Relaxed structures: Fm-3m SrF2(110) on I-42d CuInS2(101)

3 cells of SrF2(110) on 2 of CuInS2(101), with [001] along [010]; the film is strained by +1.1% and −4.8% in the plane and +1.6% along its normal. The learned potential PET-MAD placed the film on the substrate, for up to three pairs of terminations. DFT then relaxed up to 6 Å on each side of the interface, with the rest of the substrate held and the rest of the film rigid, and the same atoms of each slab alone.

The interface (20 Cu, 54 F, 20 In, 40 S and 27 Sr atoms), relaxed in r2SCAN+rVV10:
161
Lattice="5.4971 0 0 0 12.3887 0 0 0 56" pbc="T T F"
S 1.465 2.058 6.637
S 4.213 8.253 6.637
Cu 5.491 0.662 7.274
Cu 2.743 6.857 7.274
Cu 0.31 3.42 7.925
Cu 3.058 9.614 7.925
S 1.242 5.568 8.104
S 3.99 11.762 8.104
In 2.645 1.441 8.685
In 5.393 7.635 8.685
S 4.224 3.237 9.469
S 1.476 9.432 9.469
In 2.75 5.154 10.053
In 0.001 11.348 10.053
S 1.394 0.859 10.793
S 4.143 7.053 10.793
Cu 0.013 2.629 11.275
Cu 2.761 8.823 11.275
S 1.215 4.486 11.887
S 3.963 10.68 11.887
Cu 2.748 0.145 12.503
Cu 0 6.339 12.503
S 4.123 1.927 12.976
S 1.374 8.122 12.976
In 2.748 3.852 13.734
In 0 10.046 13.734
S 4.282 5.705 14.35
S 1.534 11.899 14.35
In 0 1.364 14.966
In 2.748 7.559 14.966
S 1.374 3.289 15.725
S 4.123 9.483 15.725
Cu 0 5.071 16.198
Cu 2.748 11.266 16.198
S 3.963 0.73 16.814
S 1.215 6.925 16.814
Cu 2.748 2.584 17.429
Cu 0 8.778 17.429
S 4.123 4.367 17.902
S 1.374 10.561 17.902
In 0 0.097 18.661
In 2.748 6.291 18.661
S 1.534 1.95 19.277
S 4.282 8.144 19.277
In 0 3.803 19.892
In 2.748 9.998 19.892
S 1.374 5.728 20.651
S 4.123 11.922 20.651
Cu 2.748 1.316 21.124
Cu 0 7.51 21.124
S 3.963 3.17 21.74
S 1.215 9.364 21.74
Cu 2.748 5.023 22.355
Cu 0 11.217 22.355
S 1.374 0.611 22.828
S 4.123 6.806 22.828
In 0 2.536 23.587
In 2.748 8.73 23.587
S 1.534 4.389 24.203
S 4.282 10.584 24.203
In 2.748 0.048 24.819
In 0 6.243 24.819
S 4.098 1.977 25.564
S 1.384 8.158 25.6
Cu 2.777 3.808 26.072
Cu 5.466 9.922 26.081
S 1.21 11.795 26.647
S 3.994 5.647 26.695
Cu 5.375 1.167 27.326
Cu 2.713 7.461 27.363
S 1.179 3.08 27.582
S 4.125 9.236 27.827
In 2.713 11.177 28.533
In 0.107 5.139 28.566
In 3.151 2.635 28.875
S 4.295 0.56 29.247
S 1.642 6.874 29.322
In 0.195 8.809 29.731
S 4.089 4.317 30.285
S 1.308 10.81 30.483
F 4.618 8.426 31.472
Sr 3.448 6.512 32.743
Sr 3.505 10.873 32.743
F 2.253 0.52 32.819
F 2.143 4.496 32.81
F 4.893 0.44 32.896
Sr 3.632 2.521 32.914
F 2.363 8.687 32.982
F 4.803 4.615 33.131
F 4.942 6.848 34.715
F 4.978 10.614 34.701
Sr 0.866 0.439 34.794
F 2.255 2.504 34.917
F 5.011 2.482 34.922
Sr 0.876 4.564 34.862
F 2.235 6.596 34.894
Sr 0.97 8.706 34.918
F 2.268 10.807 34.864
F 2.275 0.43 36.928
F 5.033 0.406 36.913
Sr 3.646 2.499 36.941
F 5.025 4.602 36.931
Sr 3.668 6.638 36.91
F 2.304 8.708 36.935
F 5.051 8.713 36.945
Sr 3.666 10.777 36.911
F 2.288 4.579 36.951
Sr 0.914 0.444 38.993
F 2.292 2.509 38.992
F 5.033 2.508 38.992
Sr 0.914 4.573 38.993
F 2.292 6.639 38.992
F 5.033 6.637 38.992
Sr 0.914 8.703 38.993
F 2.292 10.768 38.992
F 5.033 10.767 38.992
F 2.284 0.443 41.067
F 5.04 0.445 41.067
Sr 3.662 2.509 41.067
F 2.284 4.572 41.067
F 5.04 4.574 41.067
Sr 3.662 6.638 41.067
F 2.284 8.702 41.067
F 5.04 8.704 41.067
Sr 3.662 10.768 41.067
Sr 0.914 0.444 43.141
F 2.292 2.509 43.141
F 5.033 2.508 43.141
Sr 0.914 4.573 43.141
F 2.292 6.639 43.141
F 5.033 6.637 43.141
Sr 0.914 8.703 43.141
F 2.292 10.768 43.141
F 5.033 10.767 43.141
F 2.284 0.443 45.226
F 5.045 0.443 45.225
Sr 3.663 2.509 45.198
F 2.284 4.572 45.226
F 5.045 4.572 45.225
Sr 3.663 6.638 45.198
F 2.284 8.702 45.226
F 5.045 8.702 45.225
Sr 3.663 10.768 45.198
Sr 0.914 0.441 47.337
F 2.29 2.506 47.272
F 5.035 2.505 47.271
Sr 0.914 4.57 47.337
F 2.29 6.636 47.272
F 5.035 6.635 47.271
Sr 0.914 8.7 47.337
F 2.29 10.765 47.272
F 5.035 10.764 47.271
Sr 3.662 2.504 49.228
Sr 3.662 6.633 49.228
Sr 3.662 10.763 49.228
F 2.346 0.439 49.343
F 4.984 0.44 49.345
F 2.346 4.569 49.343
F 4.984 4.569 49.345
F 2.346 8.698 49.343
F 4.984 8.699 49.345

The strained slab of Fm-3m SrF2(110) alone (54 F and 27 Sr atoms), relaxed in r2SCAN+rVV10:
81
Lattice="5.4971 0 0 0 12.3887 0 0 0 30.24" pbc="T T F"
F 2.347 0.44 6.846
F 4.986 0.44 6.841
F 2.347 4.57 6.845
F 4.987 4.57 6.842
F 2.345 8.699 6.845
F 4.989 8.7 6.84
Sr 3.665 2.505 6.96
Sr 3.665 6.635 6.96
Sr 3.665 10.763 6.96
Sr 0.916 0.442 8.848
Sr 0.916 4.571 8.848
Sr 0.916 8.7 8.848
F 2.293 2.508 8.915
F 5.037 2.506 8.915
F 2.293 6.636 8.915
F 5.037 6.636 8.916
F 2.292 10.766 8.916
F 5.038 10.765 8.916
F 2.285 0.443 10.964
F 5.044 0.443 10.965
Sr 3.664 2.509 10.991
F 2.285 4.572 10.965
F 5.045 4.573 10.964
Sr 3.664 6.638 10.991
F 2.285 8.702 10.964
F 5.044 8.703 10.965
Sr 3.664 10.768 10.991
Sr 0.915 0.444 13.048
F 2.293 2.51 13.047
F 5.034 2.508 13.048
Sr 0.915 4.574 13.048
F 2.293 6.639 13.047
F 5.034 6.638 13.048
Sr 0.915 8.704 13.048
F 2.293 10.769 13.047
F 5.034 10.768 13.048
F 2.285 0.444 15.122
F 5.041 0.445 15.122
Sr 3.664 2.509 15.122
F 2.285 4.573 15.122
F 5.041 4.575 15.122
Sr 3.664 6.639 15.122
F 2.285 8.703 15.122
F 5.041 8.704 15.122
Sr 3.664 10.768 15.122
Sr 0.915 0.444 17.196
F 2.293 2.51 17.196
F 5.034 2.508 17.196
Sr 0.915 4.574 17.196
F 2.293 6.639 17.196
F 5.034 6.638 17.196
Sr 0.915 8.704 17.196
F 2.293 10.769 17.196
F 5.034 10.768 17.196
F 2.286 0.443 19.281
F 5.046 0.443 19.28
Sr 3.664 2.51 19.253
F 2.286 4.573 19.281
F 5.046 4.573 19.28
Sr 3.664 6.639 19.253
F 2.286 8.702 19.281
F 5.046 8.702 19.28
Sr 3.664 10.769 19.253
F 2.291 2.507 21.327
F 5.036 2.506 21.326
F 2.291 6.636 21.327
F 5.036 6.636 21.326
F 2.291 10.766 21.327
F 5.036 10.765 21.326
Sr 0.915 0.441 21.392
Sr 0.915 4.571 21.392
Sr 0.915 8.7 21.392
Sr 3.664 2.504 23.283
Sr 3.664 6.634 23.283
Sr 3.664 10.764 23.283
F 2.348 0.44 23.398
F 4.985 0.44 23.4
F 2.348 4.569 23.398
F 4.985 4.57 23.4
F 2.348 8.699 23.398
F 4.985 8.699 23.4

The interface (20 Cu, 54 F, 20 In, 40 S and 27 Sr atoms), relaxed in r2SCAN+rVV10:
161
Lattice="5.4971 0 0 0 12.3887 0 0 0 56" pbc="T T F"
S 1.353 5.666 6.772
S 4.101 11.86 6.772
S 4.359 3.288 7.973
S 1.611 9.483 7.973
In 3.139 1.217 8.057
In 0.39 7.411 8.057
In 2.766 5.019 8.638
In 0.017 11.214 8.638
S 1.266 0.827 9.555
S 4.014 7.021 9.555
Cu 5.394 2.672 9.913
Cu 2.646 8.867 9.913
S 1.237 4.461 10.557
S 3.985 10.655 10.557
Cu 2.767 0.115 11.159
Cu 0.018 6.309 11.159
S 4.109 1.922 11.668
S 1.361 8.117 11.668
In 2.748 3.852 12.416
In 0 10.046 12.416
S 4.282 5.705 13.032
S 1.534 11.899 13.032
In 0 1.364 13.648
In 2.748 7.559 13.648
S 1.374 3.289 14.407
S 4.123 9.483 14.407
Cu 0 5.071 14.88
Cu 2.748 11.266 14.88
S 3.963 0.73 15.495
S 1.215 6.925 15.495
Cu 2.748 2.584 16.111
Cu 0 8.778 16.111
S 4.123 4.367 16.584
S 1.374 10.561 16.584
In 0 0.097 17.343
In 2.748 6.291 17.343
S 1.534 1.95 17.959
S 4.282 8.144 17.959
In 0 3.803 18.574
In 2.748 9.998 18.574
S 1.374 5.728 19.333
S 4.123 11.922 19.333
Cu 2.748 1.316 19.806
Cu 0 7.51 19.806
S 3.963 3.17 20.422
S 1.215 9.364 20.422
Cu 2.748 5.023 21.038
Cu 0 11.217 21.038
S 1.374 0.611 21.51
S 4.123 6.806 21.51
In 0 2.536 22.269
In 2.748 8.73 22.269
S 1.534 4.389 22.885
S 4.282 10.584 22.885
In 2.748 0.048 23.501
In 0 6.243 23.501
S 4.123 1.972 24.259
S 1.374 8.167 24.259
Cu 2.748 3.755 24.732
Cu 0 9.95 24.732
S 3.963 5.609 25.348
S 1.215 11.803 25.348
Cu 2.776 7.474 25.931
Cu 5.478 1.256 25.98
S 1.391 3.024 26.439
S 4.085 9.287 26.407
In 5.477 4.904 27.184
In 2.728 11.198 27.232
S 1.452 6.842 27.689
S 4.263 0.672 27.853
In 5.422 8.684 28.392
In 2.656 2.496 28.529
S 4.035 4.523 29.191
Cu 3.021 6.614 29.193
S 1.324 10.593 29.222
Cu 0.35 0.249 29.373
Cu 0.064 3.535 30.403
S 4.257 7.984 30.401
Cu 2.295 8.994 30.364
S 1.403 1.833 30.496
F 1.827 8.665 32.331
F 5.166 4.022 32.435
F 5.093 12.321 32.636
Sr 3.696 1.909 32.708
F 2.473 4.035 32.742
Sr 3.767 6.011 32.731
Sr 3.744 10.327 32.811
F 2.422 12.284 32.795
F 4.423 8.15 33.433
F 2.378 1.984 34.746
F 5.094 2.027 34.691
Sr 1.021 4.019 34.684
F 5.127 5.964 34.713
F 2.344 6.17 34.65
Sr 0.963 8.222 34.698
Sr 0.981 12.339 34.7
F 2.358 10.245 34.78
F 5.135 10.345 34.794
Sr 3.743 1.999 36.802
F 5.124 4.047 36.793
F 2.365 4.077 36.762
Sr 3.742 6.13 36.77
F 2.353 8.178 36.788
F 5.118 8.179 36.777
Sr 3.737 10.257 36.805
F 2.361 12.328 36.795
F 5.108 12.347 36.806
F 2.37 1.999 38.853
F 5.111 1.997 38.854
Sr 0.992 4.063 38.854
F 2.37 6.128 38.853
F 5.111 6.127 38.854
Sr 0.992 8.193 38.854
F 2.37 10.258 38.853
F 5.111 10.257 38.854
Sr 0.992 12.322 38.854
Sr 3.741 1.998 40.928
F 2.363 4.062 40.928
F 5.119 4.064 40.928
Sr 3.741 6.128 40.928
F 2.363 8.192 40.928
F 5.119 8.193 40.928
Sr 3.741 10.257 40.928
F 2.363 12.321 40.928
F 5.119 12.323 40.928
F 2.37 1.999 43.002
F 5.111 1.997 43.002
Sr 0.992 4.063 43.002
F 2.37 6.128 43.002
F 5.111 6.127 43.002
Sr 0.992 8.193 43.002
F 2.37 10.258 43.002
F 5.111 10.257 43.002
Sr 0.992 12.322 43.002
Sr 3.741 1.998 45.059
F 2.363 4.062 45.087
F 5.123 4.062 45.087
Sr 3.741 6.128 45.059
F 2.363 8.191 45.087
F 5.123 8.191 45.087
Sr 3.741 10.258 45.059
F 2.363 12.321 45.087
F 5.123 12.321 45.087
F 2.369 1.996 47.133
F 5.114 1.995 47.132
F 2.369 6.125 47.133
F 5.114 6.125 47.132
F 2.369 10.255 47.133
F 5.114 10.254 47.132
Sr 0.992 4.06 47.199
Sr 0.992 8.189 47.199
Sr 0.992 12.319 47.199
Sr 3.741 1.993 49.089
Sr 3.741 6.123 49.089
Sr 3.741 10.253 49.089
F 2.425 4.058 49.204
F 5.063 4.059 49.206
F 2.425 8.188 49.204
F 5.063 8.188 49.206
F 2.425 12.318 49.204
F 5.063 12.318 49.206
